Relaxed crystal structures

TiNiSn (F-43m), relaxed in PBE:
{"group": "F-43m", "cell": {"a": 5.95}, "sites": [["Ni", "4c", 0.25, 0.25, 0.25], ["Ti", "4a", 0, 0, 0], ["Sn", "4b", 0.5, 0.5, 0.5]]}

Ti2Ni3Sn2 (P-4m2), relaxed in PBE:
{"group": "P-4m2", "cell": {"a": 4.251, "c": 6.119}, "sites": [["Ni", "1a", 0, 0, 0], ["Ni", "1b", 0.5, 0.5, 0], ["Ni", "1c", 0.5, 0.5, 0.5], ["Ti", "2g", 0, 0.5, 0.2546], ["Sn", "2g", 0, 0.5, 0.7402]]}

Ti2Ni3Sn2 (R3m), relaxed in PBE:
{"group": "R3m", "cell": {"a": 4.276, "c": 20.903}, "sites": [["Ti", "3a", 0, 0, 0], ["Ni", "3a", 0, 0, 0.1273], ["Sn", "3a", 0, 0, 0.2502], ["Ni", "3a", 0, 0, 0.3781], ["Ti", "3a", 0, 0, 0.5055], ["Ni", "3a", 0, 0, 0.6286], ["Sn", "3a", 0, 0, 0.7568]]}

Ni2Ga2Sn (P-3m1), relaxed in PBE:
{"group": "P-3m1", "cell": {"a": 4.313, "c": 4.924}, "sites": [["Sn", "1a", 0, 0, 0], ["Ni", "2d", "1/3", "2/3", 0.1443], ["Ga", "2d", "1/3", "2/3", 0.6328]]}

Ni2Ga2Sn (P3m1), relaxed in PBE:
{"group": "P3m1", "cell": {"a": 4.199, "c": 5.124}, "sites": [["Ga", "1a", 0, 0, 0], ["Ni", "1b", "1/3", "2/3", 0.1186], ["Sn", "1b", "1/3", "2/3", 0.6162], ["Ni", "1c", "2/3", "1/3", 0.8347], ["Ga", "1c", "2/3", "1/3", 0.3182]]}

Ni2GaAlSn (P3m1), relaxed in PBE:
{"group": "P3m1", "cell": {"a": 4.184, "c": 5.082}, "sites": [["Al", "1a", 0, 0, 0], ["Ni", "1b", "1/3", "2/3", 0.121], ["Sn", "1b", "1/3", "2/3", 0.6201], ["Ni", "1c", "2/3", "1/3", 0.8384], ["Ga", "1c", "2/3", "1/3", 0.3179]]}

LiNi2Sn (Fm-3m), relaxed in PBE:
{"group": "Fm-3m", "cell": {"a": 6.008}, "sites": [["Ni", "8c", 0.25, 0.25, 0.25], ["Li", "4a", 0, 0, 0], ["Sn", "4b", 0.5, 0.5, 0.5]]}

Ni4Al4SnGe (P3m1), relaxed in PBE:
{"group": "P3m1", "cell": {"a": 4.118, "c": 9.921}, "sites": [["Al", "1a", 0, 0, 0], ["Al", "1a", 0, 0, 0.5198], ["Ni", "1b", "1/3", "2/3", 0.0674], ["Sn", "1b", "1/3", "2/3", 0.325], ["Ni", "1b", "1/3", "2/3", 0.5871], ["Ge", "1b", "1/3", "2/3", 0.8258], ["Al", "1c", "2/3", "1/3", 0.1693], ["Ni", "1c", "2/3", "1/3", 0.4373], ["Al", "1c", "2/3", "1/3", 0.6827], ["Ni", "1c", "2/3", "1/3", 0.9264]]}

Ni4Al4SnSi (P3m1), relaxed in PBE:
{"group": "P3m1", "cell": {"a": 4.092, "c": 9.838}, "sites": [["Al", "1a", 0, 0, 0], ["Al", "1a", 0, 0, 0.5313], ["Ni", "1b", "1/3", "2/3", 0.0717], ["Sn", "1b", "1/3", "2/3", 0.3339], ["Ni", "1b", "1/3", "2/3", 0.6023], ["Si", "1b", "1/3", "2/3", 0.8362], ["Al", "1c", "2/3", "1/3", 0.1768], ["Ni", "1c", "2/3", "1/3", 0.447], ["Al", "1c", "2/3", "1/3", 0.6941], ["Ni", "1c", "2/3", "1/3", 0.9324]]}

Ni4Al4SnSi (P3m1), relaxed in PBE:
{"group": "P3m1", "cell": {"a": 4.049, "c": 10.047}, "sites": [["Si", "1a", 0, 0, 0], ["Al", "1a", 0, 0, 0.534], ["Ni", "1b", "1/3", "2/3", 0.0754], ["Sn", "1b", "1/3", "2/3", 0.3334], ["Ni", "1b", "1/3", "2/3", 0.594], ["Al", "1b", "1/3", "2/3", 0.8329], ["Al", "1c", "2/3", "1/3", 0.178], ["Ni", "1c", "2/3", "1/3", 0.444], ["Al", "1c", "2/3", "1/3", 0.6904], ["Ni", "1c", "2/3", "1/3", 0.937]]}
